Relaxed structures: amorphous Zr58La25Ti17 oxide

A learned potential made each cell by melting and quenching, and DFT then relaxed it at 0 K.

A cell of the glass, with its volume free (La8O64Ti6Zr20), relaxed in r2SCAN+rVV10:
98
Lattice="10.9212 0 0 0 10.9212 0 0 0 10.9212" pbc="T T T"
Zr 3.529 7.361 0.024
O 7.864 10.39 0.067
O 2.56 0.599 0.504
Zr 5.322 3.851 0.454
O 9.503 6.134 0.552
O 2.493 9.061 0.639
Zr 2.022 2.52 0.793
Zr 6.624 0.94 0.995
O 4.907 5.824 1.094
Ti 3.921 10.253 1.208
O 8.556 1.551 1.349
La 9.692 3.777 1.419
O 7.216 4.315 1.392
Zr 9.527 10.611 1.431
O 2.31 6.421 1.505
O 4.68 8.527 1.541
O 3.455 3.653 1.674
La 7.263 6.712 1.679
La 0.215 7.439 1.899
O 5.684 2.438 1.995
O 0.673 2.627 2.164
O 0.463 10.222 2.197
O 8.998 8.658 2.337
O 5.57 10.712 2.324
Zr 3.523 5.377 2.717
O 3.202 10.383 3.045
O 10.109 5.676 3.095
Zr 6.749 3.461 3.398
O 8.944 0.038 3.483
O 6.665 8.046 3.616
Ti 1.473 10.163 3.638
O 8.774 3.302 3.717
Zr 5.005 9.192 3.655
O 7.309 5.419 3.768
O 4.194 7.027 3.836
O 1.24 8.385 3.932
O 4.95 4.25 4.166
O 2.176 5.416 4.237
Zr 8.292 9.176 4.212
Zr 9.166 5.24 4.751
O 6.372 2.065 4.951
O 6.557 10.172 5.001
O 0.795 0.139 5.111
La 9.694 1.627 5.079
Zr 2.516 7.335 5.167
O 3.907 8.958 5.325
La 5.927 6.307 5.427
O 8.496 7.136 5.411
O 2.598 3.027 5.45
O 10.661 3.905 5.51
Ti 1.417 4.484 5.701
Zr 4.655 2.901 5.864
O 9.392 9.412 5.939
O 0.854 6.314 6.098
O 7.802 4.47 6.241
Ti 6.451 0.6 6.27
O 4.5 0.8 6.319
O 1.734 8.722 6.644
O 8.232 0.867 6.698
O 5.145 4.623 6.913
Ti 0.03 9.269 6.91
La 1.98 1.132 6.956
O 3.375 6.66 6.977
O 6.436 8.025 7.068
Ti 8.211 7.844 7.19
O 10.843 2.103 7.595
O 6.203 2.352 7.641
La 4.057 9.057 7.64
O 1.707 4.483 7.65
O 3.64 2.65 7.763
O 10.475 7.852 7.9
Zr 7.198 4.146 8.083
Zr 1.454 6.744 8.103
O 8.236 6.326 8.217
O 0.29 10.484 8.226
O 6.04 10.664 8.192
Zr 3.839 4.543 8.541
O 8.406 9.155 8.604
Zr 10.846 3.819 8.706
O 3.029 0.094 8.813
La 9.125 0.754 8.892
Zr 4.826 1.357 8.981
O 8.849 3.397 9.024
O 10.879 5.801 9.178
O 2.18 8.314 9.236
O 5.714 4.747 9.465
O 2.852 5.881 9.646
O 4.935 8.145 9.662
Zr 6.641 9.247 9.744
Zr 9.437 7.277 9.821
O 3.783 3.034 10.145
Zr 1.354 10.114 10.17
O 6.28 2.158 10.317
O 0.63 3.28 10.432
O 7.529 7.664 10.56
O 10.667 0.404 10.716
O 10.663 8.671 10.745
O 5.151 10.778 10.699

A cell of the glass, with its volume free (La10O67Ti6Zr20), relaxed in r2SCAN+rVV10:
103
Lattice="11.1942 0 0 0 11.1942 0 0 0 11.1942" pbc="T T T"
O 7.942 3.996 0.148
O 8.083 8.982 0.148
O 3.129 10.052 0.16
O 5.375 4.947 0.279
Zr 10.139 8.433 0.288
Zr 3.925 1.032 0.408
Zr 1.101 2.924 0.531
Zr 4.191 8.368 0.494
O 8.233 0.982 0.635
Zr 10.161 0.588 0.702
O 1.417 5.103 0.725
O 5.716 2.153 0.845
O 3.099 2.955 0.89
O 9.208 6.56 0.94
Zr 3.485 5.147 1.197
O 0.982 0.924 1.253
Zr 6.522 3.917 1.696
O 5.664 9.015 1.65
O 10.133 9.979 1.733
O 0.167 7.52 1.922
La 6.616 0.047 1.99
O 10.8 3.655 2.032
La 1.335 9.78 2.139
O 4.169 0.343 2.212
O 3.834 7.05 2.16
La 7.418 7.716 2.282
Zr 0.338 5.634 2.435
O 4.761 4.306 2.684
O 10.039 1.135 2.835
O 7.297 5.439 2.87
O 7.469 2.568 3.066
O 2.237 5.121 3.103
O 8.002 9.607 3.626
Zr 9.642 2.938 3.67
O 2.888 9.215 3.686
O 2.699 2.129 4.081
O 0.001 9.466 4.123
Zr 9.644 10.65 4.054
Zr 3.514 3.925 4.202
O 10.528 5.349 4.186
Zr 3.833 7.544 4.195
O 5.867 7.737 4.364
La 3.766 0.057 4.533
O 6.151 0.307 4.488
Ti 7.038 1.855 4.822
O 8.774 1.275 4.904
O 5.441 3.154 5.144
La 6.64 5.491 5.104
O 4.274 5.663 5.144
O 10.962 2.938 5.205
O 8.25 3.692 5.342
O 1.517 0.093 5.412
O 2.19 6.991 5.524
Zr 1.464 2.012 5.742
O 2.07 4.188 5.739
Zr 0.155 5.185 6.014
O 3.976 9.162 6.02
La 6.983 9.254 5.982
La 0.956 9.022 6.121
O 9.348 10.235 6.146
O 3.58 1.744 6.636
O 7.584 7.02 6.585
O 10.623 7.008 6.689
O 6.985 1.715 6.767
Ti 3.101 5.792 6.778
Ti 8.472 3.068 7.07
Zr 5.245 2.782 7.203
O 10.018 4.323 7.363
O 4.405 4.557 7.565
O 1.524 5.541 7.704
O 4.116 7.072 7.703
O 1.264 1.997 7.781
Ti 3.989 8.996 7.805
O 9.548 1.809 7.993
Zr 9.073 7.128 7.997
O 5.738 9.537 8.011
O 0.336 10.341 7.996
O 7.115 3.806 8.07
Zr 9.586 10.835 8.11
O 8.444 9 8.3
O 3.168 10.756 8.262
Ti 2.967 1.34 8.488
O 2.237 8.516 8.667
Zr 11.098 3.153 8.883
O 7.875 0.094 9.148
O 4.629 2.028 9.075
La 5.478 5.868 9.337
O 7.863 6.159 9.415
O 10.258 7.421 9.694
Zr 1.489 10.114 9.723
O 1.559 3.644 9.84
La 1.27 6.402 9.846
Zr 6.866 9.669 9.859
O 10.398 4.798 9.981
La 7.071 1.977 10.094
O 2.255 0.981 10.167
O 5.48 8.104 10.18
O 10.486 10.456 10.287
O 10.663 2.148 10.572
Ti 8.913 5.42 10.737
O 3.438 6.538 10.809
O 5.698 11.073 10.81
O 1.009 8.676 11.089

A cell of the glass, with its volume free (La8O64Ti6Zr20), relaxed in r2SCAN+rVV10:
98
Lattice="10.843 0 0 0 10.843 0 0 0 10.843" pbc="T T T"
Ti 0.401 5.747 0.015
O 5.303 7.102 0.019
O 8.924 10.394 0.052
O 10.113 4.331 0.174
O 8.521 2.215 0.264
Zr 4.487 9.092 0.291
La 5.596 2.188 0.49
Zr 1.32 10.679 0.498
O 2.794 1.624 0.847
O 7.533 4.605 1
Zr 10.24 2.499 1.221
Zr 7.002 6.836 1.185
O 6.454 8.887 1.23
O 0.247 9.135 1.455
O 8.797 7.614 1.564
O 0.811 6.295 1.667
O 2.767 9.273 1.701
O 3.417 6.218 1.828
O 4.857 10.677 1.835
O 0.316 0.835 2.136
O 1.162 3.481 2.174
Ti 2.676 2.468 2.398
O 4.352 3.317 2.431
O 6.084 5.672 2.672
Ti 7.701 4.445 2.799
Zr 1.875 7.649 2.84
O 9.223 3.203 2.928
Zr 6.727 10.004 2.875
O 7.136 1.172 3.005
Ti 3.548 10.116 3.231
Zr 10.655 10.046 3.255
O 3.032 1.071 3.548
Zr 4.22 5.3 3.46
O 8.704 9.672 3.452
O 8.636 5.701 3.7
O 3.848 8.227 3.717
O 10.779 7.7 3.762
La 0.197 4.958 3.882
O 6.843 8.105 3.867
O 1.692 9.668 4.035
O 6.815 3.575 4.161
O 2.344 6.174 4.235
Zr 8.815 7.711 4.377
O 5.159 10.255 4.384
Zr 8.525 1.839 4.492
La 5.151 1.934 4.614
O 10.144 0.713 4.679
O 3.403 3.782 4.716
Zr 5.264 8.178 5.227
O 0.757 3.2 5.282
O 5.298 6.025 5.266
O 7.391 0.765 5.721
O 8.816 3.528 5.797
Zr 7.101 4.849 5.922
O 9.631 8.808 5.988
Ti 2.43 2.983 6.118
O 3.264 1.394 6.175
O 8.284 6.597 6.154
O 0.286 5.622 6.342
La 0.971 0.102 6.371
O 5.748 3.297 6.505
O 6.555 9.045 6.641
La 2.709 6.303 6.761
O 4.114 8.104 6.838
Zr 8.277 10.145 6.96
Zr 10.357 3.772 7.113
O 3.107 3.982 7.512
O 1.025 2.403 7.573
Zr 10.023 7.171 7.57
O 1.125 7.929 7.612
O 9.938 0.268 7.702
La 4.876 0.011 7.76
O 2.57 10.197 7.758
O 6.942 5.078 7.931
Zr 5.19 3.885 8.366
O 9.648 5.308 8.36
O 7.397 0.331 8.508
La 6.351 7.424 8.53
O 8.744 8.512 8.538
O 9.226 2.899 8.61
O 4.47 5.849 8.623
O 4.495 1.898 9.01
Ti 1.981 8.975 8.97
Zr 9.043 0.991 9.444
O 5.396 9.439 9.447
La 2.287 2.668 9.533
O 6.64 3.258 9.653
Zr 8.304 4.396 9.781
O 10.707 7.123 9.83
O 0.487 9.653 9.771
O 1.829 5.051 9.983
O 2.916 7.785 10.073
O 7.853 6.527 10.181
O 2.97 10.338 10.222
O 0.296 1.487 10.444
O 4.249 3.969 10.507
Zr 3.667 5.879 10.595
Zr 9.502 8.55 10.75

A cell of the glass, with its volume free (La8O64Ti6Zr20), relaxed in r2SCAN+rVV10:
98
Lattice="10.9767 0 0 0 10.9767 0 0 0 10.9767" pbc="T T T"
Ti 0.482 9.712 0.006
O 7.72 2.027 0.058
La 10.42 4.358 0.1
O 5.232 8.411 0.535
O 9.287 10.864 0.701
O 1.003 0.063 1.242
O 10.627 8.72 1.278
Ti 8.645 1.417 1.412
O 10.215 2.41 1.41
O 3.259 5.258 1.42
La 5.514 5.947 1.429
O 9.599 6.181 1.392
La 5.283 1.789 1.704
Ti 6.393 9.237 1.826
O 3.939 10.592 1.819
Zr 1.268 1.992 1.913
O 7.845 8.178 1.895
O 7.011 10.929 2.175
O 3.116 2.46 2.427
O 0.99 4.033 2.634
O 7.623 2.241 2.891
O 5.374 3.841 2.988
Zr 10.956 10.032 2.954
O 7.066 5.924 3.218
Zr 3.215 4.458 3.324
Zr 8.988 6.674 3.302
O 5.43 8.823 3.298
O 1.831 9.264 3.499
O 0.717 0.979 3.644
O 9.173 4.42 3.593
O 4.249 6.158 3.621
Zr 3.712 10.026 3.777
O 10.148 8.394 3.872
O 5.168 0.648 4.025
Zr 7.161 3.988 3.977
O 9.22 10.821 3.982
Ti 0.019 4.413 4.146
Zr 7.303 0.52 4.185
O 10.502 6.109 4.647
O 1.851 5.259 4.748
O 3.326 3.164 5.13
La 5.617 7.127 5.137
O 8.096 7.437 5.212
La 1.26 7.594 5.213
O 2.959 0.358 5.271
O 6.786 2.216 5.344
O 0.372 3.112 5.405
O 7.146 9.995 5.446
Zr 9.017 9.26 5.539
O 3.781 8.796 5.579
Zr 1.041 1.014 5.676
Zr 4.618 1.72 5.701
O 0.221 10.041 5.687
O 6.79 4.883 5.783
Zr 2.423 4.345 6.59
O 3.879 5.791 6.573
O 9.003 3.791 6.755
O 10.357 7.764 6.945
O 10.443 1.299 7.052
O 5.206 3.157 7.136
Ti 7.208 3.157 7.089
La 8.544 6.113 7.19
O 4.613 0.473 7.282
Ti 10.591 3.081 7.294
Zr 3.431 9.775 7.317
O 1.728 2.47 7.36
O 0.665 5.173 7.381
O 9.082 9.968 7.471
O 1.767 10.945 7.624
O 6.257 6.98 7.727
O 1.769 8.274 7.68
Zr 0.069 9.691 7.805
O 7.31 1.678 8.068
Zr 5.12 5.175 8.054
O 6.994 4.412 8.441
O 3.324 4.126 8.565
Zr 0.595 6.77 8.729
O 4.457 9.101 8.927
O 10.671 2.952 9.116
Zr 1.37 1.551 9.182
La 5.181 1.879 9.222
O 0.025 0.056 9.528
La 8.384 0.143 9.479
O 9.709 6.156 9.459
Zr 6.015 7.796 9.592
O 10.583 8.525 9.622
O 3.091 0.749 9.915
O 4.654 6.075 9.857
O 7.696 8.899 9.904
O 1.341 5.686 10.202
O 5.647 0.12 10.635
Zr 3.043 4.493 10.576
O 2.091 9.05 10.624
O 7.226 6.542 10.73
Zr 3.883 10.035 10.839
O 1.661 2.895 10.894
O 4.748 3.4 10.957
Zr 8.985 7.601 10.972

A cell of the glass, with its volume free (La10O65Ti5Zr20), relaxed in r2SCAN+rVV10:
100
Lattice="11.0853 0 0 0 11.0853 0 0 0 11.0853" pbc="T T T"
O 7.533 8.329 0.133
Zr 6.006 2.943 0.169
Zr 5.65 7.491 0.172
La 10.094 7.846 0.325
O 7.936 3.702 0.53
O 0.833 4.046 0.636
O 2.068 8.887 0.604
O 5.389 9.629 0.716
Zr 7.327 10.383 0.842
O 6.156 5.489 0.866
O 8.774 5.992 0.968
O 2.534 2.003 1.07
O 9.364 10.035 1.195
O 7.101 1.329 1.251
La 10.035 2.61 1.452
O 2.688 6.128 1.725
O 5.081 3.367 1.971
O 0.211 6.626 1.986
O 4.842 7.374 2.025
Ti 1.158 4.979 2.132
Ti 7.743 5.135 2.152
Zr 1.825 7.871 2.397
O 3.612 0.128 2.526
Zr 4.515 5.403 2.597
Zr 3.581 2.161 2.81
O 7.369 10.252 2.904
O 8.37 3.564 3.049
O 0.394 9.255 3.029
O 2.739 4.101 3.065
O 9.992 1.067 3.179
La 5.062 9.424 3.185
Zr 9.63 10.223 3.233
O 0.021 4.023 3.287
O 6.437 5.568 3.48
La 7.265 1.588 3.664
O 9.041 5.882 3.706
O 3.001 8.526 3.874
O 5.137 2.099 4.3
O 1.289 6.573 4.291
O 9.203 8.574 4.448
La 1.928 10.636 4.519
O 2.562 1.831 4.559
O 4.198 5.934 4.613
Ti 9.208 4.257 4.682
O 6.231 8.214 4.732
Zr 10.423 6.988 4.774
O 8.393 0.012 5.044
La 1.602 4.004 5.21
Zr 6.261 6.267 5.497
O 4.423 10.623 5.474
O 8.61 2.604 5.627
Zr 2.855 7.146 5.644
O 11.038 10.567 5.635
O 7.792 4.845 5.71
O 10.505 5.112 5.747
Zr 7.654 9.256 5.703
Zr 4.201 1.609 6.015
O 2.101 8.978 6.299
Zr 9.716 0.952 6.372
O 0.211 2.423 6.394
O 7.692 7.384 6.611
O 10.789 7.597 6.738
O 2.187 5.766 6.938
O 4.427 7.627 6.883
O 3.106 3.061 6.961
O 5.729 4.839 6.95
O 2.756 0.441 7.061
O 5.9 1.878 7.174
Zr 7.374 3.508 7.31
Zr 3.966 9.629 7.273
O 6.396 9.937 7.286
O 9.171 9.922 7.267
Zr 0.263 9.414 7.445
Zr 1.578 1.925 7.894
O 0.04 0.449 8.044
O 8.433 1.383 8.056
La 10.976 5.497 8.191
O 8.817 4.321 8.44
La 4.137 5.179 8.503
Zr 6.32 0.465 8.62
La 7.967 8.335 8.717
O 2.13 9.247 8.773
O 1.358 3.722 9.011
O 4.614 10.405 8.989
O 6.469 3.75 9.364
Zr 9.669 0.21 9.457
O 6.473 6.545 9.506
O 9.311 6.602 9.537
O 10.391 9.345 9.454
O 2.327 1.464 9.716
O 0.961 6.817 9.909
O 7.714 10.663 9.862
Zr 7.885 5.209 10.119
O 3.936 7.241 10.054
Ti 2.262 7.982 10.067
O 5.427 1.295 10.299
O 3.848 3.845 10.504
Ti 2.216 3.101 10.639
O 10.422 1.457 10.671
La 3.43 11.021 11.058

A cell of the glass, with its volume free (La8O64Ti6Zr20), relaxed in r2SCAN+rVV10:
98
Lattice="10.8207 0 0 0 10.8207 0 0 0 10.8207" pbc="T T T"
Ti 4.387 2.744 0.191
O 0.73 7.003 0.386
O 10.438 9.558 0.43
O 2.744 1.951 0.677
La 9.451 5.58 0.77
O 9.603 3.162 0.903
O 7.985 0.924 1.049
O 3.573 6.781 0.96
Zr 5.312 5.605 1.202
O 7.896 8.99 1.224
O 5.675 2.07 1.253
Zr 0.882 2.822 1.26
O 0.183 0.934 1.789
O 7.323 4.8 1.845
Zr 6.551 10.431 1.808
O 4.573 9.24 1.946
O 1.051 4.769 1.989
Zr 1.821 6.679 2.003
Zr 7.861 2.636 2.094
O 4.169 3.942 2.079
La 2.486 10.766 2.096
Zr 9.758 9.066 2.286
O 1.177 8.654 2.471
O 9.519 7.063 2.679
Ti 4.918 2.532 3.11
O 5.639 6.492 3.071
O 6.692 1.214 3.225
O 1.574 2.397 3.157
O 4.061 0.968 3.353
O 9.064 10.584 3.374
O 3.109 7.239 3.645
O 9.128 2.535 3.665
O 6.421 3.467 3.758
Zr 4.969 8.308 3.837
O 6.498 9.618 3.754
Zr 10.72 1.187 3.918
Zr 7.115 5.392 4.005
O 0.808 6.435 4.244
La 1.913 4.286 4.52
O 1.369 10.624 4.472
O 9.118 5.015 4.648
Ti 9.816 6.849 4.569
O 7.76 7.271 4.577
Zr 1.704 8.454 4.597
O 10.394 8.662 4.618
Zr 7.575 0.402 4.891
O 4.119 3.095 4.912
O 3.624 9.342 5.092
O 0.457 2.707 5.353
O 9.563 0.76 5.67
La 3.257 0.905 5.688
O 6.21 4.984 5.79
O 7.576 2.32 5.912
Ti 5.838 3.117 5.88
Zr 9.369 3.23 5.852
O 5.555 7.951 5.929
O 5.633 0.891 5.956
Ti 7.373 7.937 6.251
O 7.769 9.688 6.313
O 9.348 7.309 6.477
O 1.818 8.193 6.598
O 0.873 4.961 6.809
La 10.199 9.67 6.907
O 3.754 6.419 7.201
Zr 3.917 8.536 7.164
O 8.476 4.592 7.266
O 5.499 3.158 7.606
O 2.218 2.02 7.651
O 9.919 2.57 7.807
O 3.495 10.488 7.783
Zr 1.909 6.329 7.976
O 7.351 7.23 8.028
La 6.147 0.653 8.345
Zr 0.932 3.44 8.295
La 5.652 5.412 8.287
Zr 9.246 6.322 8.315
O 0.191 7.483 8.507
O 5.308 8.648 8.706
O 0.679 10.384 8.816
Ti 8.589 3.599 8.873
O 8.275 10.018 8.945
O 2.207 4.763 9.141
O 2.818 7.877 9.212
Zr 2.448 0.784 9.258
O 7.716 2.085 9.311
O 10.214 4.702 9.339
O 4.371 1.564 9.601
O 7.713 4.992 9.655
Zr 7.343 8.537 9.923
O 0.839 2.148 9.978
Zr 0.938 8.657 10.032
O 8.942 7.31 10.091
La 9.619 0.763 10.266
O 4.962 4.377 10.396
Zr 4.303 8.515 10.622
O 5.911 7.089 10.742
O 2.64 9.928 10.681
O 5.872 9.993 10.672
